Relaxed structures: Ru(0001) on NaTaO3(010) (orthorhombic perovskite structure)

The metal film is strained to fit the substrate, and the learned potential PET-MAD placed it. DFT then relaxed the substrate's upper half and the film's two nearest planes, with the rest of the film rigid.

The interface (24 Na, 72 O, 56 Ru and 24 Ta atoms), relaxed in r2SCAN+rVV10:
176
Lattice="5.4348 0 0 0 16.5114 0 0 0 35.0032" pbc="T T F"
Na 3.951 3.98 5.5
Na 3.951 9.484 5.5
Na 3.951 14.988 5.5
O 0.294 2.871 5.948
O 2.192 5.152 5.887
O 0.294 8.375 5.948
O 2.192 10.656 5.887
O 0.294 13.879 5.948
O 2.192 16.16 5.887
Na 3.817 1.205 6.636
Na 3.817 6.709 6.636
Na 3.817 12.213 6.636
Ta 1.242 4.029 6.962
Ta 1.242 9.533 6.962
Ta 1.242 15.036 6.962
O 2.85 2.97 7.484
O 5.234 5.275 7.498
O 2.85 8.474 7.484
O 5.234 10.779 7.498
O 2.85 13.977 7.484
O 5.234 16.283 7.498
O 1.143 3.884 9.1
O 1.143 9.388 9.1
O 1.143 14.891 9.1
O 1.625 1.133 9.268
O 1.625 6.637 9.268
O 1.625 12.141 9.268
Ta 0.058 0.085 9.435
Ta 0.058 5.589 9.435
Ta 0.058 11.093 9.435
Ta 2.795 2.81 9.453
Ta 2.795 8.314 9.453
Ta 2.795 13.818 9.453
O 4.304 1.579 9.598
O 4.304 7.083 9.598
O 4.304 12.587 9.598
O 3.91 4.309 9.819
O 3.91 9.813 9.819
O 3.91 15.317 9.819
Na 2.743 0.162 11.366
O 2.32 2.685 11.369
Na 5.417 2.945 11.358
O 0.402 5.394 11.372
Na 2.743 5.666 11.366
O 2.32 8.188 11.369
Na 5.417 8.449 11.358
O 0.402 10.897 11.372
Na 2.743 11.17 11.366
O 2.32 13.692 11.369
Na 5.417 13.952 11.358
O 0.402 16.401 11.372
O 4.294 1.59 13.015
O 3.858 4.342 13.015
O 4.294 7.094 13.015
O 3.858 9.846 13.015
O 4.294 12.598 13.015
O 3.858 15.35 13.015
Ta 0 0 13.305
Ta 2.717 2.752 13.305
Ta 0 5.504 13.305
Ta 2.717 8.256 13.305
Ta 0 11.008 13.305
Ta 2.717 13.759 13.305
O 1.575 1.164 13.629
O 1.143 3.915 13.588
O 1.573 6.671 13.635
O 1.141 9.419 13.588
O 1.573 12.173 13.626
O 1.144 14.922 13.599
O 5.019 0.066 15.236
Na 0.026 2.601 15.233
O 3.125 2.881 15.246
Na 2.691 5.295 15.238
O 5.013 5.55 15.239
Na 0.026 8.103 15.237
O 3.134 8.39 15.236
Na 0.031 13.589 15.247
Na 2.695 10.824 15.259
O 5.043 11.064 15.262
O 3.121 13.851 15.252
Na 2.703 16.312 15.25
O 1.184 3.947 16.787
O 1.196 9.453 16.797
O 1.195 14.953 16.8
O 1.58 6.666 16.946
O 1.585 1.18 16.967
Ta 0.067 5.451 17.14
Ta 2.756 8.157 17.149
O 1.581 12.178 17.063
Ta 0.084 16.469 17.129
Ta 2.768 2.675 17.176
Ta 0.067 10.948 17.18
Ta 2.777 13.676 17.183
O 4.335 7.115 17.34
O 4.332 1.622 17.355
O 4.331 12.602 17.375
O 3.857 4.378 17.53
O 3.865 9.845 17.549
O 3.863 15.381 17.487
O 2.496 3.031 19.117
O 0.154 5.252 19.117
O 2.494 8.423 19.096
O 2.553 14.001 19.137
O 0.137 16.306 19.095
O 0.147 10.698 19.165
Ta 3.917 15.376 19.625
Ta 3.98 4.23 19.66
Ta 4.016 9.561 19.656
Na 1.111 1.511 20.179
Na 1.278 6.855 20.219
Na 1.554 12.254 20.208
O 2.921 0.143 20.36
O 4.874 8.299 20.642
O 3.107 5.417 20.724
Na 1.279 9.48 20.738
Na 1.27 15.157 20.673
O 4.847 3.062 20.77
Na 1.293 4.163 20.753
O 3.121 10.635 20.829
O 4.679 14.463 21.041
Ru 3.64 0.792 23.148
Ru 4.89 3.122 23.062
Ru 3.252 5.524 23.07
Ru 4.539 7.884 23.075
Ru 2.899 10.273 23.109
Ru 5.191 14.918 23.129
Ru 0.954 0.799 23.205
Ru 2.176 3.064 23.207
Ru 0.539 5.573 23.211
Ru 1.776 7.822 23.192
Ru 0.16 10.293 23.231
Ru 1.359 12.593 23.207
Ru 4.129 12.558 23.184
Ru 2.512 14.927 23.233
Ru 2.306 1.576 25.224
Ru 5.008 1.588 25.183
Ru 0.775 3.922 25.189
Ru 3.498 3.942 25.184
Ru 1.917 6.294 25.199
Ru 4.596 6.321 25.178
Ru 0.396 8.633 25.201
Ru 3.108 8.655 25.188
Ru 1.53 11.01 25.207
Ru 4.22 11.032 25.217
Ru 2.714 13.363 25.243
Ru 5.425 13.374 25.211
Ru 1.131 15.729 25.203
Ru 3.866 15.744 25.217
Ru 0.982 0.789 27.319
Ru 3.699 0.789 27.319
Ru 2.146 3.147 27.319
Ru 4.864 3.147 27.319
Ru 0.594 5.506 27.319
Ru 3.311 5.506 27.319
Ru 1.758 7.865 27.319
Ru 4.476 7.865 27.319
Ru 0.205 10.224 27.319
Ru 2.923 10.224 27.319
Ru 1.37 12.582 27.319
Ru 4.087 12.582 27.319
Ru 2.535 14.941 27.319
Ru 5.252 14.941 27.319
Ru 2.276 1.575 29.447
Ru 4.993 1.575 29.447
Ru 0.723 3.933 29.447
Ru 3.44 3.933 29.447
Ru 1.888 6.292 29.447
Ru 4.605 6.292 29.447
Ru 0.335 8.651 29.447
Ru 3.052 8.651 29.447
Ru 1.499 11.01 29.447
Ru 4.217 11.01 29.447
Ru 2.664 13.369 29.447
Ru 5.381 13.369 29.447
Ru 1.111 15.727 29.447
Ru 3.829 15.727 29.447

The substrate's slab alone (24 Na, 72 O and 24 Ta atoms), relaxed in r2SCAN+rVV10:
120
Lattice="5.4348 0 0 0 16.5114 0 0 0 35.0032" pbc="T T F"
Na 3.951 3.98 5.5
Na 3.951 9.484 5.5
Na 3.951 14.988 5.5
O 0.294 2.871 5.948
O 2.192 5.152 5.887
O 0.294 8.375 5.948
O 2.192 10.656 5.887
O 0.294 13.879 5.948
O 2.192 16.16 5.887
Na 3.817 1.205 6.636
Na 3.817 6.709 6.636
Na 3.817 12.213 6.636
Ta 1.242 4.029 6.962
Ta 1.242 9.533 6.962
Ta 1.242 15.036 6.962
O 2.85 2.97 7.484
O 5.234 5.275 7.498
O 2.85 8.474 7.484
O 5.234 10.779 7.498
O 2.85 13.977 7.484
O 5.234 16.283 7.498
O 1.143 3.884 9.1
O 1.143 9.388 9.1
O 1.143 14.891 9.1
O 1.625 1.133 9.268
O 1.625 6.637 9.268
O 1.625 12.141 9.268
Ta 0.058 0.085 9.435
Ta 0.058 5.589 9.435
Ta 0.058 11.093 9.435
Ta 2.795 2.81 9.453
Ta 2.795 8.314 9.453
Ta 2.795 13.818 9.453
O 4.304 1.579 9.598
O 4.304 7.083 9.598
O 4.304 12.587 9.598
O 3.91 4.309 9.819
O 3.91 9.813 9.819
O 3.91 15.317 9.819
Na 2.743 0.162 11.366
O 2.32 2.685 11.369
Na 5.417 2.945 11.358
O 0.402 5.394 11.372
Na 2.743 5.666 11.366
O 2.32 8.188 11.369
Na 5.417 8.449 11.358
O 0.402 10.897 11.372
Na 2.743 11.17 11.366
O 2.32 13.692 11.369
Na 5.417 13.952 11.358
O 0.402 16.401 11.372
O 4.294 1.59 13.015
O 3.858 4.342 13.015
O 4.294 7.094 13.015
O 3.858 9.846 13.015
O 4.294 12.598 13.015
O 3.858 15.35 13.015
Ta 0 0 13.305
Ta 2.717 2.752 13.305
Ta 0 5.504 13.305
Ta 2.717 8.256 13.305
Ta 0 11.008 13.305
Ta 2.717 13.759 13.305
O 1.579 1.156 13.611
O 1.136 3.908 13.573
O 1.581 6.666 13.619
O 1.136 9.413 13.579
O 1.579 12.166 13.616
O 1.139 14.914 13.582
O 5.025 0.071 15.232
Na 0.013 2.596 15.237
O 3.107 2.866 15.235
O 5.037 5.564 15.235
O 3.121 8.381 15.238
Na 0.024 13.598 15.229
O 3.119 13.866 15.236
Na 2.698 5.31 15.259
Na 0.026 8.107 15.252
Na 2.703 10.828 15.261
O 5.053 11.073 15.253
Na 2.695 16.335 15.254
O 1.184 3.954 16.773
O 1.22 9.47 16.801
O 1.165 14.956 16.77
O 1.565 1.174 17.013
O 1.585 6.682 17.037
O 1.583 12.197 17.05
Ta 2.751 2.672 17.175
Ta 0.063 5.449 17.157
Ta 2.767 8.18 17.172
Ta 0.08 10.972 17.176
Ta 2.77 13.713 17.166
Ta 0.056 16.456 17.152
O 4.32 1.624 17.336
O 4.342 7.121 17.321
O 4.311 12.611 17.37
O 3.85 4.373 17.504
O 3.908 9.853 17.546
O 3.819 15.403 17.473
O 2.48 2.997 19.105
O 0.134 5.253 19.12
O 2.584 8.446 19.131
O 0.234 10.736 19.15
O 2.45 14.045 19.093
O 0.066 16.294 19.116
Ta 3.953 4.213 19.641
Ta 4.128 9.575 19.657
Ta 3.825 15.373 19.659
Na 1.798 12.145 19.877
Na 1.069 1.516 19.981
Na 1.309 6.881 19.954
O 2.771 0.038 20.532
O 5.092 8.393 20.64
O 4.879 3.073 20.71
O 3.001 5.365 20.661
O 3.221 10.672 20.774
O 4.591 14.336 20.913
Na 1.16 15.102 20.965
Na 1.256 4.168 21.079
Na 1.405 9.547 21.114

The substrate's slab alone (24 Na, 72 O and 24 Ta atoms), relaxed in r2SCAN+rVV10:
120
Lattice="5.4348 0 0 0 16.5114 0 0 0 35.0032" pbc="T T F"
Na 3.951 3.98 5.5
Na 3.951 9.484 5.5
Na 3.951 14.988 5.5
O 0.294 2.871 5.948
O 2.192 5.152 5.887
O 0.294 8.375 5.948
O 2.192 10.656 5.887
O 0.294 13.879 5.948
O 2.192 16.16 5.887
Na 3.817 1.205 6.636
Na 3.817 6.709 6.636
Na 3.817 12.213 6.636
Ta 1.242 4.029 6.962
Ta 1.242 9.533 6.962
Ta 1.242 15.036 6.962
O 2.85 2.97 7.484
O 5.234 5.275 7.498
O 2.85 8.474 7.484
O 5.234 10.779 7.498
O 2.85 13.977 7.484
O 5.234 16.283 7.498
O 1.143 3.884 9.1
O 1.143 9.388 9.1
O 1.143 14.891 9.1
O 1.625 1.133 9.268
O 1.625 6.637 9.268
O 1.625 12.141 9.268
Ta 0.058 0.085 9.435
Ta 0.058 5.589 9.435
Ta 0.058 11.093 9.435
Ta 2.795 2.81 9.453
Ta 2.795 8.314 9.453
Ta 2.795 13.818 9.453
O 4.304 1.579 9.598
O 4.304 7.083 9.598
O 4.304 12.587 9.598
O 3.91 4.309 9.819
O 3.91 9.813 9.819
O 3.91 15.317 9.819
Na 2.743 0.162 11.366
O 2.32 2.685 11.369
Na 5.417 2.945 11.358
O 0.402 5.394 11.372
Na 2.743 5.666 11.366
O 2.32 8.188 11.369
Na 5.417 8.449 11.358
O 0.402 10.897 11.372
Na 2.743 11.17 11.366
O 2.32 13.692 11.369
Na 5.417 13.952 11.358
O 0.402 16.401 11.372
O 4.294 1.59 13.015
O 3.858 4.342 13.015
O 4.294 7.094 13.015
O 3.858 9.846 13.015
O 4.294 12.598 13.015
O 3.858 15.35 13.015
Ta 0 0 13.305
Ta 2.717 2.752 13.305
Ta 0 5.504 13.305
Ta 2.717 8.256 13.305
Ta 0 11.008 13.305
Ta 2.717 13.759 13.305
O 1.58 1.159 13.619
O 1.136 3.907 13.576
O 1.58 6.663 13.619
O 1.136 9.411 13.576
O 1.58 12.167 13.619
O 1.136 14.915 13.576
O 5.035 0.06 15.239
Na 0.026 2.593 15.24
O 3.117 2.874 15.237
O 5.035 5.564 15.239
Na 0.026 8.096 15.24
O 3.117 8.377 15.237
O 5.035 11.067 15.239
Na 0.026 13.6 15.24
O 3.117 13.881 15.237
Na 2.701 5.311 15.255
Na 2.701 10.815 15.255
Na 2.701 16.319 15.255
O 1.189 3.948 16.793
O 1.189 9.452 16.793
O 1.189 14.956 16.793
O 1.583 1.176 17.009
O 1.583 6.679 17.009
O 1.583 12.183 17.009
Ta 2.775 2.669 17.174
Ta 0.076 5.447 17.156
Ta 2.775 8.173 17.174
Ta 0.076 10.951 17.156
Ta 2.775 13.677 17.174
Ta 0.076 16.454 17.156
O 4.341 1.622 17.334
O 4.341 7.126 17.334
O 4.341 12.63 17.334
O 3.856 4.377 17.511
O 3.856 9.881 17.511
O 3.856 15.384 17.511
O 2.517 2.98 19.11
O 0.124 5.295 19.126
O 2.517 8.484 19.11
O 0.124 10.799 19.126
O 2.517 13.988 19.11
O 0.124 16.303 19.126
Ta 3.952 4.235 19.648
Ta 3.952 9.739 19.648
Ta 3.952 15.242 19.648
Na 1.088 1.558 19.97
Na 1.088 7.062 19.97
Na 1.088 12.566 19.97
O 4.904 3.117 20.726
O 3 5.391 20.659
O 4.904 8.62 20.726
O 3 10.894 20.659
O 4.904 14.124 20.726
O 3 16.398 20.659
Na 1.223 4.291 21.133
Na 1.223 9.794 21.133
Na 1.223 15.298 21.133

The strained film alone (56 Ru atoms), relaxed in r2SCAN+rVV10:
56
Lattice="5.4348 0 0 0 16.5114 0 0 0 35.0032" pbc="T T F"
Ru 0.518 1.345 23.386
Ru 3.236 1.345 23.386
Ru 1.683 3.704 23.386
Ru 4.401 3.704 23.386
Ru 0.13 6.063 23.386
Ru 2.848 6.063 23.386
Ru 1.295 8.422 23.386
Ru 4.012 8.422 23.386
Ru 2.459 10.781 23.386
Ru 5.177 10.781 23.386
Ru 0.907 13.139 23.386
Ru 3.624 13.139 23.386
Ru 2.071 15.498 23.386
Ru 4.789 15.498 23.386
Ru 1.854 2.133 25.423
Ru 4.571 2.133 25.423
Ru 0.301 4.491 25.423
Ru 3.018 4.491 25.423
Ru 1.466 6.85 25.423
Ru 4.183 6.85 25.423
Ru 2.63 9.209 25.423
Ru 5.348 9.209 25.423
Ru 1.077 11.568 25.423
Ru 3.795 11.568 25.423
Ru 2.242 13.927 25.423
Ru 4.959 13.927 25.423
Ru 0.689 16.285 25.423
Ru 3.407 16.285 25.423
Ru 0.519 1.341 27.537
Ru 3.236 1.341 27.537
Ru 1.684 3.7 27.537
Ru 4.401 3.7 27.537
Ru 0.131 6.058 27.537
Ru 2.848 6.058 27.537
Ru 1.295 8.417 27.537
Ru 4.013 8.417 27.537
Ru 2.46 10.776 27.537
Ru 5.177 10.776 27.537
Ru 0.907 13.135 27.537
Ru 3.625 13.135 27.537
Ru 2.072 15.493 27.537
Ru 4.789 15.493 27.537
Ru 1.813 2.127 29.665
Ru 4.53 2.127 29.665
Ru 0.26 4.486 29.665
Ru 2.978 4.486 29.665
Ru 1.425 6.845 29.665
Ru 4.142 6.845 29.665
Ru 2.589 9.203 29.665
Ru 5.307 9.203 29.665
Ru 1.037 11.562 29.665
Ru 3.754 11.562 29.665
Ru 2.201 13.921 29.665
Ru 4.919 13.921 29.665
Ru 0.648 16.28 29.665
Ru 3.366 16.28 29.665
